Relaxed structures from a DFT study of the aqueous equilibrium [NbO(C2H4NO2)(OH)2(H2O)] ⇌ [NbO(C2H4NO2)(OH)3]⁻ + H⁺; ligand, in any protonation state: glycinate

They can include metastable forms and fragments. Learned potentials proposed many of the starting structures.

A dissolved species (2 C, 8 H, 1 N, 1 Nb and 6 O atoms, singlet), relaxed in B3LYP-D4 in a continuum of water:
18
pbc="F F F"
Nb 0.95 0.842 -0.16
N -0.451 -0.763 -1.098
C -1.875 -0.496 -0.844
C -2.026 0.418 0.363
O -0.927 1.005 0.742
O -3.114 0.599 0.905
H -0.178 -1.661 -0.69
H -0.268 -0.839 -2.102
H -2.311 0.034 -1.704
H -2.454 -1.417 -0.687
O 0.95 -0.953 1.502
O 2.376 -0.25 -0.893
O 0.758 2 -1.433
O 1.783 1.833 1.295
H 1.813 -1.245 1.834
H 0.414 -0.775 2.291
H 2.616 -1.119 -0.534
H 1.943 2.786 1.212

A dissolved species (2 C, 10 H, 1 N, 1 Nb and 7 O atoms, singlet), relaxed in B3LYP-D4 in a continuum of water:
21
pbc="F F F"
Nb 1.09 0.919 1.03
N -1.038 -0.821 -1.638
C -1.97 0.329 -1.622
C -1.881 1.14 -0.332
O -0.956 0.818 0.503
O -2.698 2.046 -0.156
H -1.052 -1.288 -2.552
H -1.29 -1.522 -0.931
H -3 -0.026 -1.762
H -1.716 0.99 -2.462
O 1.256 0.289 -0.913
O 2.977 0.464 1.309
O 1.275 2.647 0.918
O 0.508 0.728 2.9
O 0.753 -1.549 1.203
H -0.041 -0.486 -1.428
H 2.118 -0.055 -1.188
H 3.225 -0.472 1.358
H 0.225 -0.114 3.287
H 1.06 -1.993 2.008
H 1.153 -2.042 0.469

A dissolved species (2 C, 6 H, 1 N, 1 Nb and 5 O atoms, singlet), relaxed in B3LYP-D4 in a continuum of water:
15
pbc="F F F"
Nb 0.331 -0.754 -1.065
N 0.685 0.614 0.77
C -0.522 0.788 1.593
C -1.752 0.569 0.726
O -1.504 -0.007 -0.42
O -2.878 0.886 1.095
H 0.999 1.518 0.402
H 1.465 0.254 1.328
H -0.569 1.774 2.074
H -0.541 0.02 2.381
O 2.115 -0.171 -1.508
O -0.398 -0.954 -2.842
O 0.446 -2.29 -0.299
H 2.921 -0.475 -1.06
H -0.797 -1.773 -3.175

A dissolved species (2 C, 6 H, 1 N, 1 Nb and 5 O atoms, singlet), relaxed in B3LYP-D4 in a continuum of water:
15
pbc="F F F"
Nb 1.302 0.168 -0.299
N -0.989 0.489 -0.489
C -1.735 -0.085 0.641
C -0.926 -1.218 1.251
O 0.326 -1.244 0.877
O -1.411 -2.015 2.046
H -1.274 0.044 -1.366
H -1.195 1.486 -0.6
H -1.863 0.68 1.423
H -2.732 -0.446 0.352
O 1.285 0.829 -2.11
O 1.629 1.483 0.761
O 2.846 -0.991 -0.375
H 1.141 1.757 -2.352
H 3.595 -0.935 0.24

A dissolved species (2 C, 8 H, 1 N, 1 Nb and 6 O atoms, singlet), relaxed in B3LYP-D4 in a continuum of water:
18
pbc="F F F"
Nb -0.889 -0.219 0.9
N 0.964 -0.951 -0.277
C 0.774 -0.916 -1.737
C -0.337 0.062 -2.092
O -1.081 0.424 -1.088
O -0.518 0.441 -3.247
H 1.224 -1.89 0.033
H 1.736 -0.337 -0.005
H 0.452 -1.908 -2.089
H 1.694 -0.648 -2.274
O 0.266 -0.442 2.447
O -2.277 1.011 1.483
O 0.524 1.769 0.797
O -1.734 -1.728 0.825
H 0.321 -1.3 2.896
H -2.11 1.966 1.519
H 0.788 2.155 1.648
H 0.201 2.511 0.261

A dissolved species (2 C, 8 H, 1 N, 1 Nb and 6 O atoms, singlet), relaxed in B3LYP-D4 in a continuum of water:
18
pbc="F F F"
Nb 1.149 1.364 -0.181
N -0.989 -1.243 1.384
C -1.651 -1.37 0.062
C -0.698 -1.131 -1.108
O -1.074 -1.459 -2.236
O 0.438 -0.591 -0.839
H -1.67 -1.365 2.144
H -0.257 -1.954 1.512
H -2.454 -0.621 0.01
H -2.101 -2.368 -0.017
O 0.284 1.256 1.343
O 2.099 3.043 -0.015
O 2.812 0.327 -0.143
O -0.074 1.992 -1.564
H -0.539 -0.301 1.496
H 2.195 3.544 0.81
H -0.248 1.51 -2.387
H 2.776 -0.633 -0.271

A dissolved species (2 C, 8 H, 1 N, 1 Nb and 6 O atoms, singlet), relaxed in B3LYP-D4 in a continuum of water:
18
pbc="F F F"
Nb -0.81 -0.168 0.917
N 0.989 -0.901 -0.37
C 0.738 -0.791 -1.815
C -0.342 0.25 -2.076
O -1.029 0.595 -1.026
O -0.553 0.693 -3.203
H 1.236 -1.861 -0.116
H 1.788 -0.321 -0.103
H 0.357 -1.75 -2.197
H 1.644 -0.538 -2.383
O 0.373 -0.547 2.411
O -2.084 1.118 1.63
O 0.668 1.772 0.9
O -1.705 -1.636 0.745
H 0.441 -1.447 2.766
H -3.022 0.887 1.723
H 0.974 2.092 1.764
H 0.336 2.555 0.434

A dissolved species (2 C, 8 H, 1 N, 1 Nb and 6 O atoms, singlet), relaxed in B3LYP-D4 in a continuum of water:
18
pbc="F F F"
Nb -0.789 -0.121 1.013
N 0.95 -0.848 -0.363
C 0.603 -0.796 -1.792
C -0.527 0.199 -2.019
O -1.155 0.563 -0.939
O -0.825 0.588 -3.145
H 1.233 -1.793 -0.092
H 1.755 -0.246 -0.171
H 0.232 -1.781 -2.116
H 1.463 -0.535 -2.425
O 0.488 -0.406 2.45
O -2.083 1.133 1.744
O 0.569 1.887 0.908
O -1.62 -1.635 0.938
H 0.615 -1.291 2.825
H -3.009 0.872 1.875
H 0.623 2.357 0.06
H 1.477 1.85 1.249

A dissolved species (2 C, 10 H, 1 N, 1 Nb and 7 O atoms, singlet), relaxed in B3LYP-D4 in a continuum of water:
21
pbc="F F F"
Nb -2.111 0.95 -0.219
N 3.412 -0.396 0.47
C 2.393 0.663 0.269
C 0.996 0.072 0.139
O 0.082 0.933 -0.055
O 0.843 -1.162 0.23
H 4.351 0.013 0.577
H 3.446 -1.049 -0.326
H 2.427 1.347 1.127
H 2.648 1.226 -0.639
O -4.006 0.443 -0.373
O -2.297 2.686 -0.221
O -1.686 0.629 -2.129
O -1.979 0.602 1.727
O -1.784 -1.507 -0.147
H -4.233 -0.5 -0.385
H -1.973 -1.959 -0.984
H 3.217 -0.956 1.312
H -1.67 -0.255 2.055
H -0.802 -1.58 -0.017
H -1.274 -0.199 -2.414

A dissolved species (2 C, 10 H, 1 N, 1 Nb and 7 O atoms, singlet), relaxed in B3LYP-D4 in a continuum of water:
21
pbc="F F F"
Nb -1.169 1.366 0.161
N 0.802 -1.848 -0.612
C 1.49 -1.814 0.7
C 1.496 -0.416 1.323
O 0.873 0.509 0.706
O 2.114 -0.278 2.391
H -0.181 -1.449 -0.518
H 1.299 -1.287 -1.315
H 2.522 -2.168 0.58
H 0.965 -2.5 1.379
O -1.519 -0.607 -0.104
O -2.688 1.986 -0.415
O -1.444 1.455 2.087
O -0.067 2.977 -0.146
O -0.36 0.984 -2.004
H 0.742 -2.808 -0.971
H -2.353 -0.85 -0.533
H -2.288 1.775 2.442
H 0.895 2.887 -0.058
H -0.837 0.316 -2.523
H -0.29 1.769 -2.57

A dissolved species (2 C, 10 H, 1 N, 1 Nb and 7 O atoms, singlet), relaxed in B3LYP-D4 in a continuum of water:
21
pbc="F F F"
Nb 0.149 -0.26 1.709
N -0.014 -0.293 -2.121
C -1.129 0.681 -2.149
C -1.229 1.493 -0.856
O -0.415 1.209 0.083
O -2.097 2.379 -0.811
H 0.898 0.177 -2.074
H -0.098 -0.917 -1.261
H -2.067 0.126 -2.29
H -0.998 1.361 -3.002
O -0.369 -1.544 0.225
O -1.618 0.145 2.42
O 2.118 -0.445 0.442
O 0.688 -1.446 2.859
O 1.183 1.318 2.312
H -0.016 -0.879 -2.964
H -0.142 -2.478 0.348
H -1.944 -0.326 3.202
H 2.299 -1.316 0.053
H 2.937 -0.171 0.887
H 1.863 1.187 2.99

A dissolved species (2 C, 8 H, 1 N, 1 Nb and 6 O atoms, singlet), relaxed in B3LYP-D4 in a continuum of water:
18
pbc="F F F"
Nb 0.506 -0.218 1.719
N -0.105 1.357 -1.591
C -0.97 0.193 -1.909
C -0.498 -1.1 -1.244
O 0.388 -0.997 -0.319
O -0.997 -2.161 -1.628
H 0.853 1.225 -1.943
H -0.044 1.512 -0.555
H -1.985 0.416 -1.549
H -1.007 0.063 -2.998
O 0.042 1.392 1.193
O 2.394 -0.585 1.357
O -1.083 -1.325 1.96
O 0.811 0.03 3.612
H -0.475 2.213 -2.023
H 2.677 -0.837 0.465
H 0.819 0.886 4.067
H -1.328 -2.064 1.384

A dissolved species (2 C, 6 H, 1 N, 1 Nb and 5 O atoms, singlet), relaxed in B3LYP-D4 in a continuum of water:
15
pbc="F F F"
Nb 1.337 0.089 -0.166
N -0.75 0.667 0.654
C -1.849 -0.018 -0.045
C -1.329 -1.317 -0.638
O -2.078 -2.188 -1.065
O -0.025 -1.403 -0.675
H -0.748 0.416 1.647
H -0.869 1.684 0.623
H -2.708 -0.218 0.611
H -2.196 0.606 -0.882
O 1.922 1.136 1.343
O 1.394 1.093 -1.563
O 2.752 -1.222 -0.222
H 3.27 -1.432 -1.016
H 1.879 2.104 1.394

A dissolved species with 12 outer waters (2 C, 32 H, 1 N, 1 Nb and 18 O atoms, singlet), relaxed in B3LYP-D4 in a continuum of water:
54
pbc="F F F"
Nb -0.046 -0.318 -1.163
N 1.939 -0.822 -2.248
C 1.879 -0.612 -3.701
C 0.697 0.274 -4.06
O -0.163 0.46 -3.11
O 0.571 0.747 -5.193
H 2.179 -1.803 -2.027
H 2.673 -0.242 -1.834
H 1.72 -1.576 -4.211
H 2.802 -0.171 -4.102
O 0.981 -0.822 0.431
O -1.421 0.839 -0.485
O 1.245 1.717 -0.947
O -0.854 -1.823 -1.485
H 1.115 -1.788 0.621
H -2.325 0.505 -0.199
H 2 1.596 -0.307
H 0.729 2.468 -0.614
O 1.139 -3.487 0.873
H 1.476 -3.847 1.707
H 0.158 -3.653 0.864
O 0.067 2.428 3.155
H -0.095 1.451 3.093
H -0.342 2.707 3.988
O -2.544 -1.671 2.292
H -1.741 -1.163 2.568
H -2.996 -1.919 3.113
O -1.541 -3.609 0.558
H -1.932 -2.993 1.218
H -1.426 -3.051 -0.242
O -3.995 2.578 1.675
H -4.037 2.565 2.643
H -3.073 2.873 1.461
O -0.245 -0.256 2.8
H 0.218 -0.42 1.938
H 0.291 -0.718 3.463
O -3.753 0.071 0.5
H -3.424 -0.554 1.187
H -3.931 0.915 0.98
O 3.109 0.909 0.798
H 3.027 1.412 1.644
H 2.46 0.173 0.857
O -1.416 3.195 0.909
H -1.353 2.375 0.363
H -0.878 2.994 1.708
O 2.816 2.458 3.062
H 1.834 2.491 3.172
H 3.147 2.054 3.878
O -1.742 2.217 -5.667
H -0.921 1.696 -5.505
H -1.704 2.448 -6.607
O 2.363 -3.659 -1.609
H 3.282 -3.947 -1.502
H 1.979 -3.688 -0.703

A dissolved species with 12 outer waters (2 C, 32 H, 1 N, 1 Nb and 18 O atoms, singlet), relaxed in B3LYP-D4 in a continuum of water:
54
pbc="F F F"
Nb -0.088 0.19 -0.336
N 1.888 -0.218 -1.529
C 1.957 0.526 -2.794
C 0.589 1.074 -3.161
O -0.332 0.912 -2.26
O 0.389 1.648 -4.233
H 1.901 -1.228 -1.708
H 2.696 -0.012 -0.939
H 2.328 -0.094 -3.624
H 2.635 1.386 -2.695
O 1.116 -0.297 1.143
O -1.481 1.134 0.587
O 0.999 2.239 -0.295
O -0.85 -1.373 -0.626
H 0.606 -0.587 1.941
H -2.168 0.606 1.099
H 1.425 2.573 0.536
H 0.535 3.015 -0.717
O 2.324 3.095 1.911
H 2.856 2.266 2.003
H 1.763 3.124 2.701
O -3.487 -2.19 0.011
H -3.357 -3.106 0.346
H -2.612 -1.939 -0.352
O 2.223 -2.869 0.794
H 1.986 -1.924 0.931
H 3.094 -2.991 1.199
O -1.459 3.674 -3.78
H -1.335 4.361 -4.453
H -0.864 2.938 -4.052
O -3.075 -0.387 2.066
H -3.307 -1.088 1.407
H -2.306 -0.749 2.558
O 3.573 0.668 1.773
H 2.705 0.244 1.554
H 3.874 0.229 2.582
O -2.199 3.769 0.675
H -3.136 3.809 0.435
H -1.972 2.806 0.668
O -0.593 -1.3 3.09
H -0.574 -2.166 2.611
H -0.355 -1.497 4.009
O -0.482 -3.373 1.325
H 0.486 -3.509 1.265
H -0.659 -2.72 0.612
O 1.093 -3.258 -1.764
H 0.29 -2.752 -1.54
H 1.59 -3.264 -0.919
O -0.358 4.325 -1.306
H -1.097 4.238 -0.658
H -0.758 4.124 -2.184
O -2.844 -4.745 1.011
H -3.24 -4.919 1.879
H -1.935 -4.418 1.206

A dissolved species (2 C, 7 H, 1 N, 1 Nb and 6 O atoms, charge -1, singlet), relaxed in B3LYP-D4 in a continuum of water:
17
pbc="F F F"
Nb 1.265 0.141 0.792
N -0.566 -0.746 -0.628
C -1.639 0.249 -0.744
C -1.634 1.215 0.438
O -0.549 1.264 1.133
O -2.625 1.922 0.664
H -0.224 -1.012 -1.553
H -0.927 -1.604 -0.205
H -2.638 -0.202 -0.837
H -1.473 0.863 -1.644
O 2.477 -1.255 0.052
O 0.576 -1.212 2.059
O 1.531 1.237 -0.841
O 2.216 1.119 1.904
H 0.003 -1.96 1.839
H 3.02 -1.017 -0.714
H 1.187 0.998 -1.713

A dissolved species (2 C, 5 H, 1 N, 1 Nb and 5 O atoms, charge -1, singlet), relaxed in B3LYP-D4 in a continuum of water:
14
pbc="F F F"
Nb 1.307 -0.761 0.355
N -0.95 -0.391 0.811
C -1.492 0.761 0.075
C -0.728 0.93 -1.233
O 0.405 0.303 -1.286
O -1.168 1.639 -2.141
H -1.101 -0.286 1.817
H -1.446 -1.244 0.539
H -1.332 1.678 0.664
H -2.569 0.671 -0.126
O 2.879 -0.939 -0.849
O 1.091 -2.449 0.872
O 1.838 0.224 1.733
H 3.266 -0.136 -1.231

A dissolved species (2 C, 7 H, 1 N, 1 Nb and 6 O atoms, charge -1, singlet), relaxed in B3LYP-D4 in a continuum of water:
17
pbc="F F F"
Nb -0.149 1.004 -0.892
N -0.043 0.238 1.32
C -0.007 -1.231 1.428
C 0.511 -1.887 0.147
O 0.539 -1.146 -0.897
O 0.838 -3.086 0.172
H 0.802 0.64 1.731
H -0.829 0.608 1.858
H -1.029 -1.609 1.583
H 0.601 -1.567 2.28
O 1.825 1.25 -0.577
O -0.07 1.081 -2.854
O -1.929 0.071 -0.781
O -0.671 2.601 -0.406
H 2.096 2.131 -0.28
H 0.188 0.297 -3.363
H -2.673 0.604 -0.467

A dissolved species (2 C, 7 H, 1 N, 1 Nb and 6 O atoms, charge -1, singlet), relaxed in B3LYP-D4 in a continuum of water:
17
pbc="F F F"
Nb 0.49 0.691 1.141
N 0.37 -0.429 -1.048
C -1.025 -0.67 -1.432
C -1.945 -0.695 -0.214
O -1.472 -0.188 0.874
O -3.09 -1.156 -0.314
H 0.864 -1.315 -0.927
H 0.862 0.078 -1.786
H -1.378 0.158 -2.067
H -1.163 -1.6 -2.005
O 1.119 -1.166 1.545
O 2.356 1.248 0.745
O -0.157 2.219 0.06
O 0.126 1.263 2.762
H 1.148 -1.389 2.488
H 3.075 0.696 1.084
H -0.18 2.254 -0.907

A dissolved species (2 C, 5 H, 1 N, 1 Nb and 5 O atoms, charge -1, singlet), relaxed in B3LYP-D4 in a continuum of water:
14
pbc="F F F"
Nb 0.586 1.356 -0.44
N -0.833 -0.452 -0.88
C -1.072 -1.284 0.307
C 0.129 -1.192 1.24
O 0.3 -2.013 2.144
O 0.911 -0.182 1.021
H -0.376 -1.006 -1.609
H -1.715 -0.127 -1.283
H -1.94 -0.892 0.86
H -1.275 -2.336 0.058
O 2.008 2.357 0.524
O 1.149 1.273 -2.127
O -0.79 2.469 -0.315
H 2.919 2.028 0.498

A dissolved species (2 C, 7 H, 1 N, 1 Nb and 6 O atoms, charge -1, singlet), relaxed in B3LYP-D4 in a continuum of water:
17
pbc="F F F"
Nb 0.956 0.855 -1.349
N -0.86 0.087 1.812
C -1.647 -0.876 1.007
C -0.805 -1.583 -0.056
O -1.276 -2.61 -0.566
O 0.327 -1.068 -0.359
H -0.391 0.823 1.172
H -0.123 -0.387 2.348
H -2.445 -0.318 0.495
H -2.113 -1.616 1.669
O 2.681 -0.198 -1.264
O 0.264 1.728 0.091
O -0.283 0.561 -2.594
O 1.939 2.322 -2.254
H 2.618 -1.089 -0.891
H -1.461 0.574 2.486
H 2.617 2.795 -1.747

A dissolved species (2 C, 7 H, 1 N, 1 Nb and 6 O atoms, charge -1, singlet), relaxed in B3LYP-D4 in a continuum of water:
17
pbc="F F F"
Nb -0.08 0.859 -0.967
N -0.038 0.23 1.314
C -0.05 -1.229 1.508
C 0.468 -1.973 0.276
O 0.534 -1.294 -0.809
O 0.761 -3.177 0.373
H 0.813 0.631 1.713
H -0.819 0.657 1.816
H -1.086 -1.566 1.664
H 0.532 -1.537 2.389
O 1.897 1.067 -0.631
O 0.047 0.776 -2.926
O -1.893 -0.001 -0.836
O -0.554 2.484 -0.54
H 2.187 1.945 -0.344
H -0.1 1.564 -3.471
H -2.618 0.564 -0.53

A dissolved species with 12 outer waters (2 C, 31 H, 1 N, 1 Nb and 18 O atoms, charge -1, singlet), relaxed in B3LYP-D4 in a continuum of water:
53
pbc="F F F"
Nb -0.218 0.362 -0.688
N -0.287 -0.552 1.454
C -0.172 -2.017 1.475
C 0.457 -2.555 0.195
O 0.523 -1.747 -0.791
O 0.84 -3.741 0.161
H 0.466 -0.135 2.003
H -1.163 -0.268 1.916
H -1.177 -2.463 1.541
H 0.402 -2.376 2.341
O 1.715 0.633 -0.238
O -0.037 0.615 -2.598
O -1.994 -0.593 -0.773
O -0.827 1.916 -0.094
H 2.032 1.559 -0.371
H 0.214 -0.082 -3.268
H -2.718 -0.263 -0.22
O -0.722 1.097 4.701
H 0.084 1.436 4.228
H -0.917 1.763 5.377
O 2.486 3.281 -0.69
H 1.867 3.614 -0.005
H 1.979 3.314 -1.535
O -0.521 -3.577 -3.66
H -1.197 -3.399 -2.961
H 0.209 -4.045 -3.189
O -2.369 -3.088 -1.667
H -3.285 -3.135 -1.978
H -2.258 -2.158 -1.325
O 2.888 0.018 2.075
H 2.528 0.205 1.162
H 3.839 0.188 2.016
O -3.259 2.284 1.073
H -2.379 2.224 0.626
H -3.315 3.193 1.4
O 0.6 3.678 1.346
H -0.024 3.088 0.847
H 0.098 4.479 1.558
O 1.559 -4.734 -2.252
H 1.326 -4.379 -1.353
H 1.5 -5.697 -2.167
O 1.013 3.121 -3.055
H 0.644 2.207 -2.974
H 1.572 3.1 -3.845
O 0.624 -1.252 -4.396
H 0.178 -2.109 -4.149
H 0.288 -1.034 -5.278
O -2.741 0.31 2.973
H -2.962 1.059 2.374
H -2.078 0.667 3.607
O 1.484 2.028 3.413
H 2.017 1.329 2.966
H 1.189 2.63 2.693

A dissolved species with 12 outer waters (2 C, 31 H, 1 N, 1 Nb and 18 O atoms, charge -1, singlet), relaxed in B3LYP-D4 in a continuum of water:
53
pbc="F F F"
Nb -0.367 0.8 -0.199
N 0.164 0.348 2.04
C 0.438 -1.078 2.285
C 0.872 -1.772 1
O 0.684 -1.122 -0.079
O 1.35 -2.925 1.032
H 0.986 0.908 2.275
H -0.59 0.674 2.649
H -0.482 -1.576 2.625
H 1.202 -1.228 3.061
O 1.568 1.46 -0.188
O -0.488 0.557 -2.122
O -1.929 -0.321 0.268
O -1.062 2.388 0.2
H 1.653 2.392 0.094
H -0.249 -0.332 -2.503
H -2.725 0.087 0.689
O 2.112 -3.267 -1.751
H 2.805 -2.561 -1.746
H 1.801 -3.274 -0.821
O 3.975 -1.22 -1.603
H 3.566 -0.471 -2.096
H 3.903 -0.92 -0.668
O -0.089 -1.989 -3.014
H -0.851 -2.264 -2.451
H 0.692 -2.422 -2.596
O 3.513 -0.071 0.916
H 4.235 0.522 1.169
H 2.806 0.525 0.549
O -2.241 2.627 2.692
H -1.78 2.664 1.822
H -2.523 3.537 2.869
O -3.112 0.828 -2.957
H -2.167 0.712 -2.694
H -3.524 -0.029 -2.765
O 1.683 -4.285 3.398
H 1.576 -3.769 2.562
H 2.602 -4.133 3.663
O -4.117 1.016 1.345
H -4.155 1.576 0.536
H -3.583 1.563 1.962
O 2.716 1.045 -2.633
H 2.281 1.236 -1.761
H 1.978 0.84 -3.226
O -3.678 2.643 -0.906
H -2.769 2.701 -0.544
H -3.576 2.017 -1.66
O 1.016 4.178 0.69
H 0.168 3.692 0.581
H 1.137 4.248 1.648
O -2.191 -2.523 -1.274
H -3.072 -2.513 -1.676
H -2.16 -1.719 -0.69
